Relaxed structures from a DFT study of these cases:
- interstitial N in Au (Fm-3m)
- off-center N on Au's site in Au (Fm-3m)

They can include metastable forms and reference structures, such as a clean host or a free molecule. Learned potentials proposed many of the starting structures, and made any amorphous part.

A periodic cell (216 Au and 1 N atoms), relaxed in r2SCAN:
217
Lattice="0 12.3734 12.3734 12.3734 0 12.3734 12.3734 12.3734 0" pbc="T T T"
Au 6.204 6.204 0.006
Au 8.232 8.232 0.006
N 1.031 1.031 1.031
Au 6.197 4.129 2.068
Au 4.129 6.197 2.068
Au 8.252 6.184 2.072
Au 10.307 8.239 2.068
Au 6.184 8.252 2.072
Au 8.239 10.307 2.068
Au 6.197 2.068 4.129
Au 4.118 4.118 4.118
Au 8.252 4.125 4.125
Au 2.068 6.197 4.129
Au 6.185 6.185 4.129
Au 10.31 6.183 4.125
Au 12.367 8.239 4.129
Au 4.125 8.252 4.125
Au 8.251 8.251 4.129
Au 6.183 10.31 4.125
Au 10.318 10.318 4.118
Au 8.239 12.367 4.129
Au 12.371 12.371 4.145
Au 14.438 14.438 4.145
Au 6.204 0.006 6.204
Au 4.129 2.068 6.197
Au 8.252 2.072 6.184
Au 2.068 4.129 6.197
Au 6.185 4.129 6.185
Au 10.31 4.125 6.183
Au 0.006 6.204 6.204
Au 4.129 6.185 6.185
Au 8.249 6.187 6.187
Au 12.363 6.184 6.184
Au 6.187 8.249 6.187
Au 14.43 8.232 6.204
Au 2.072 8.252 6.184
Au 10.307 8.251 6.185
Au 4.125 10.31 6.183
Au 8.251 10.307 6.185
Au 12.367 10.307 6.197
Au 16.511 10.298 6.213
Au 6.184 12.363 6.184
Au 10.307 12.367 6.197
Au 14.44 12.369 6.193
Au 8.232 14.43 6.204
Au 12.369 14.44 6.193
Au 10.298 16.511 6.213
Au 8.232 0.006 8.232
Au 10.307 2.068 8.239
Au 12.367 4.129 8.239
Au 6.187 6.187 8.249
Au 14.43 6.204 8.232
Au 0.006 8.232 8.232
Au 8.249 8.249 8.249
Au 2.068 10.307 8.239
Au 4.129 12.367 8.239
Au 6.204 14.43 8.232
Au 6.184 2.072 8.252
Au 4.125 4.125 8.252
Au 8.251 4.129 8.251
Au 2.072 6.184 8.252
Au 10.307 6.185 8.251
Au 4.129 8.251 8.251
Au 12.363 8.252 8.252
Au 16.497 8.252 8.252
Au 6.185 10.307 8.251
Au 10.31 10.31 8.252
Au 14.432 10.313 8.255
Au 18.557 10.312 8.252
Au 8.252 12.363 8.252
Au 12.374 12.374 8.251
Au 16.497 12.377 8.255
Au 10.313 14.432 8.255
Au 14.435 14.435 8.251
Au 8.252 16.497 8.252
Au 12.377 16.497 8.255
Au 10.312 18.557 8.252
Au 8.239 2.068 10.307
Au 6.183 4.125 10.31
Au 10.318 4.118 10.318
Au 4.125 6.183 10.31
Au 8.251 6.185 10.307
Au 12.367 6.197 10.307
Au 16.511 6.213 10.298
Au 2.068 8.239 10.307
Au 6.185 8.251 10.307
Au 10.31 8.252 10.31
Au 14.432 8.255 10.313
Au 18.557 8.252 10.312
Au 4.118 10.318 10.318
Au 8.252 10.31 10.31
Au 12.373 10.314 10.314
Au 16.494 10.315 10.315
Au 20.597 10.298 10.298
Au 6.197 12.367 10.307
Au 10.314 12.373 10.314
Au 14.434 12.375 10.314
Au 18.555 12.377 10.313
Au 8.255 14.432 10.313
Au 12.375 14.434 10.314
Au 16.495 14.436 10.314
Au 6.213 16.511 10.298
Au 10.315 16.494 10.315
Au 14.436 16.495 10.314
Au 8.252 18.557 10.312
Au 12.377 18.555 10.313
Au 10.298 20.597 10.298
Au 8.239 4.129 12.367
Au 12.371 4.145 12.371
Au 6.184 6.184 12.363
Au 10.307 6.197 12.367
Au 14.44 6.193 12.369
Au 4.129 8.239 12.367
Au 8.252 8.252 12.363
Au 12.374 8.251 12.374
Au 16.497 8.255 12.377
Au 6.197 10.307 12.367
Au 10.314 10.314 12.373
Au 14.434 10.314 12.375
Au 18.555 10.313 12.377
Au 4.145 12.371 12.371
Au 8.251 12.374 12.374
Au 12.375 12.375 12.375
Au 16.496 12.375 12.375
Au 20.617 12.369 12.369
Au 6.193 14.44 12.369
Au 10.314 14.434 12.375
Au 14.434 14.434 12.375
Au 18.558 14.435 12.374
Au 22.664 14.438 12.371
Au 8.255 16.497 12.377
Au 12.375 16.496 12.375
Au 16.495 16.495 12.373
Au 10.313 18.555 12.377
Au 14.435 18.558 12.374
Au 12.369 20.617 12.369
Au 14.438 22.664 12.371
Au 14.438 4.145 14.438
Au 8.232 6.204 14.43
Au 12.369 6.193 14.44
Au 6.204 8.232 14.43
Au 10.313 8.255 14.432
Au 14.435 8.251 14.435
Au 8.255 10.313 14.432
Au 12.375 10.314 14.434
Au 16.495 10.314 14.436
Au 6.193 12.369 14.44
Au 10.314 12.375 14.434
Au 14.434 12.375 14.434
Au 18.558 12.374 14.435
Au 22.664 12.371 14.438
Au 4.145 14.438 14.438
Au 8.251 14.435 14.435
Au 12.375 14.434 14.434
Au 16.496 14.434 14.434
Au 20.617 14.44 14.44
Au 10.314 16.495 14.436
Au 14.434 16.496 14.434
Au 18.555 16.497 14.432
Au 12.374 18.558 14.435
Au 16.497 18.555 14.432
Au 14.44 20.617 14.44
Au 12.371 22.664 14.438
Au 22.619 16.564 14.453
Au 16.564 22.619 14.453
Au 24.582 14.6 14.6
Au 14.6 24.582 14.6
Au 10.298 6.213 16.511
Au 8.252 8.252 16.497
Au 12.377 8.255 16.497
Au 6.213 10.298 16.511
Au 10.315 10.315 16.494
Au 14.436 10.314 16.495
Au 8.255 12.377 16.497
Au 12.375 12.375 16.496
Au 16.495 12.373 16.495
Au 10.314 14.436 16.495
Au 14.434 14.434 16.496
Au 18.555 14.432 16.497
Au 12.373 16.495 16.495
Au 16.494 16.494 16.494
Au 20.597 16.511 16.511
Au 14.432 18.555 16.497
Au 18.557 18.557 16.497
Au 16.511 20.597 16.511
Au 22.619 14.453 16.564
Au 24.73 16.564 16.564
Au 14.453 22.619 16.564
Au 16.564 24.73 16.564
Au 10.312 8.252 18.557
Au 8.252 10.312 18.557
Au 12.377 10.313 18.555
Au 10.313 12.377 18.555
Au 14.435 12.374 18.558
Au 12.374 14.435 18.558
Au 16.497 14.432 18.555
Au 14.432 16.497 18.555
Au 18.557 16.497 18.557
Au 16.497 18.557 18.557
Au 20.618 18.564 18.564
Au 18.564 20.618 18.564
Au 10.298 10.298 20.597
Au 12.369 12.369 20.617
Au 14.44 14.44 20.617
Au 16.511 16.511 20.597
Au 18.564 18.564 20.618
Au 20.618 20.618 20.618
Au 16.564 14.453 22.619
Au 14.453 16.564 22.619
Au 24.73 22.619 22.619
Au 22.619 24.73 22.619
Au 14.438 12.371 22.664
Au 12.371 14.438 22.664
Au 14.6 14.6 24.582
Au 24.582 24.582 24.582
Au 16.564 16.564 24.73
Au 22.619 22.619 24.73

A periodic cell (215 Au and 1 N atoms), relaxed in r2SCAN:
216
Lattice="0 12.3734 12.3734 12.3734 0 12.3734 12.3734 12.3734 0" pbc="T T T"
Au 6.184 6.184 0.001
Au 8.253 8.253 0.003
Au 10.37 10.37 0.014
N 0.773 0.773 0.773
Au 8.248 6.187 2.06
Au 6.187 8.248 2.06
Au 10.31 8.257 2.057
Au 8.257 10.31 2.057
Au 4.106 4.106 4.106
Au 6.176 6.176 4.116
Au 8.246 8.246 4.12
Au 12.371 8.237 4.133
Au 10.312 10.312 4.118
Au 8.237 12.371 4.133
Au 12.356 12.356 4.141
Au 14.418 14.418 4.111
Au 6.184 0.001 6.184
Au 8.248 2.06 6.187
Au 6.176 4.116 6.176
Au 0.001 6.184 6.184
Au 4.116 6.176 6.176
Au 8.241 6.178 6.178
Au 12.366 6.184 6.184
Au 2.06 8.248 6.187
Au 6.178 8.241 6.178
Au 10.302 8.245 6.182
Au 14.438 8.242 6.198
Au 8.245 10.302 6.182
Au 12.368 10.302 6.194
Au 16.511 10.306 6.204
Au 6.184 12.366 6.184
Au 10.302 12.368 6.194
Au 14.433 12.366 6.186
Au 8.242 14.438 6.198
Au 12.366 14.433 6.186
Au 16.492 14.428 6.178
Au 10.306 16.511 6.204
Au 14.428 16.492 6.178
Au 6.187 2.06 8.248
Au 8.246 4.12 8.246
Au 12.371 4.133 8.237
Au 2.06 6.187 8.248
Au 6.178 6.178 8.241
Au 10.302 6.182 8.245
Au 14.438 6.198 8.242
Au 4.12 8.246 8.246
Au 8.242 8.242 8.242
Au 12.367 8.249 8.249
Au 6.182 10.302 8.245
Au 10.307 10.307 8.249
Au 4.133 12.371 8.237
Au 8.249 12.367 8.249
Au 6.198 14.438 8.242
Au 14.433 14.433 8.245
Au 16.492 16.492 8.242
Au 8.253 0.003 8.253
Au 10.31 2.057 8.257
Au 0.003 8.253 8.253
Au 16.507 8.257 8.257
Au 2.057 10.31 8.257
Au 14.436 10.312 8.253
Au 18.575 10.321 8.264
Au 12.372 12.372 8.251
Au 16.498 12.375 8.25
Au 10.312 14.436 8.253
Au 8.257 16.507 8.257
Au 12.375 16.498 8.25
Au 10.321 18.575 8.264
Au 8.257 2.057 10.31
Au 10.312 4.118 10.312
Au 8.245 6.182 10.302
Au 12.368 6.194 10.302
Au 16.511 6.204 10.306
Au 6.182 8.245 10.302
Au 10.307 8.249 10.307
Au 2.057 8.257 10.31
Au 14.436 8.253 10.312
Au 18.575 8.264 10.321
Au 4.118 10.312 10.312
Au 8.249 10.307 10.307
Au 12.373 10.312 10.312
Au 16.501 10.316 10.316
Au 20.653 10.33 10.33
Au 6.194 12.368 10.302
Au 10.312 12.373 10.312
Au 14.435 12.374 10.312
Au 18.565 12.377 10.316
Au 8.253 14.436 10.312
Au 12.374 14.435 10.312
Au 16.496 14.434 10.311
Au 6.204 16.511 10.306
Au 10.316 16.501 10.316
Au 14.434 16.496 10.311
Au 18.557 16.492 10.306
Au 8.264 18.575 10.321
Au 12.377 18.565 10.316
Au 16.492 18.557 10.306
Au 10.33 20.653 10.33
Au 10.37 0.014 10.37
Au 0.014 10.37 10.37
Au 8.237 4.133 12.371
Au 12.356 4.141 12.356
Au 6.184 6.184 12.366
Au 10.302 6.194 12.368
Au 14.433 6.186 12.366
Au 4.133 8.237 12.371
Au 8.249 8.249 12.367
Au 12.372 8.251 12.372
Au 16.498 8.25 12.375
Au 6.194 10.302 12.368
Au 10.312 10.312 12.373
Au 14.435 10.312 12.374
Au 18.565 10.316 12.377
Au 4.141 12.356 12.356
Au 8.251 12.372 12.372
Au 12.375 12.375 12.375
Au 16.498 12.375 12.375
Au 20.637 12.375 12.375
Au 6.186 14.433 12.366
Au 10.312 14.435 12.374
Au 14.436 14.436 12.374
Au 18.563 14.434 12.374
Au 22.681 14.418 12.364
Au 8.25 16.498 12.375
Au 12.375 16.498 12.375
Au 16.496 16.496 12.372
Au 10.316 18.565 12.377
Au 14.434 18.563 12.374
Au 12.375 20.637 12.375
Au 14.418 22.681 12.364
Au 14.418 4.111 14.418
Au 8.242 6.198 14.438
Au 12.366 6.186 14.433
Au 16.492 6.178 14.428
Au 6.198 8.242 14.438
Au 14.433 8.245 14.433
Au 10.312 8.253 14.436
Au 8.253 10.312 14.436
Au 12.374 10.312 14.435
Au 16.496 10.311 14.434
Au 6.186 12.366 14.433
Au 10.312 12.374 14.435
Au 14.436 12.374 14.436
Au 18.563 12.374 14.434
Au 22.681 12.364 14.418
Au 4.111 14.418 14.418
Au 8.245 14.433 14.433
Au 12.374 14.436 14.436
Au 16.498 14.436 14.436
Au 20.623 14.44 14.44
Au 6.178 16.492 14.428
Au 10.311 16.496 14.434
Au 14.436 16.498 14.436
Au 18.557 16.499 14.436
Au 22.648 16.527 14.44
Au 12.374 18.563 14.434
Au 16.499 18.557 14.436
Au 14.44 20.623 14.44
Au 16.527 22.648 14.44
Au 12.364 22.681 14.418
Au 24.632 14.475 14.475
Au 14.475 24.632 14.475
Au 10.306 6.204 16.511
Au 14.428 6.178 16.492
Au 16.492 8.242 16.492
Au 8.257 8.257 16.507
Au 12.375 8.25 16.498
Au 6.204 10.306 16.511
Au 10.316 10.316 16.501
Au 14.434 10.311 16.496
Au 18.557 10.306 16.492
Au 8.25 12.375 16.498
Au 12.375 12.375 16.498
Au 16.496 12.372 16.496
Au 6.178 14.428 16.492
Au 10.311 14.434 16.496
Au 14.436 14.436 16.498
Au 18.557 14.436 16.499
Au 22.648 14.44 16.527
Au 8.242 16.492 16.492
Au 12.372 16.496 16.496
Au 16.5 16.5 16.5
Au 20.611 16.51 16.51
Au 24.723 16.497 16.497
Au 10.306 18.557 16.492
Au 14.436 18.557 16.499
Au 18.564 18.564 16.504
Au 16.51 20.611 16.51
Au 14.44 22.648 16.527
Au 16.497 24.723 16.497
Au 10.321 8.264 18.575
Au 8.264 10.321 18.575
Au 12.377 10.316 18.565
Au 16.492 10.306 18.557
Au 10.316 12.377 18.565
Au 14.434 12.374 18.563
Au 12.374 14.434 18.563
Au 16.499 14.436 18.557
Au 10.306 16.492 18.557
Au 14.436 16.499 18.557
Au 18.564 16.504 18.564
Au 16.504 18.564 18.564
Au 20.63 18.574 18.574
Au 18.574 20.63 18.574
Au 12.375 12.375 20.637
Au 14.44 14.44 20.623
Au 16.51 16.51 20.611
Au 18.574 18.574 20.63
Au 20.64 20.64 20.64
Au 10.33 10.33 20.653
Au 16.527 14.44 22.648
Au 14.44 16.527 22.648
Au 14.418 12.364 22.681
Au 12.364 14.418 22.681
Au 14.475 14.475 24.632
Au 16.497 16.497 24.723
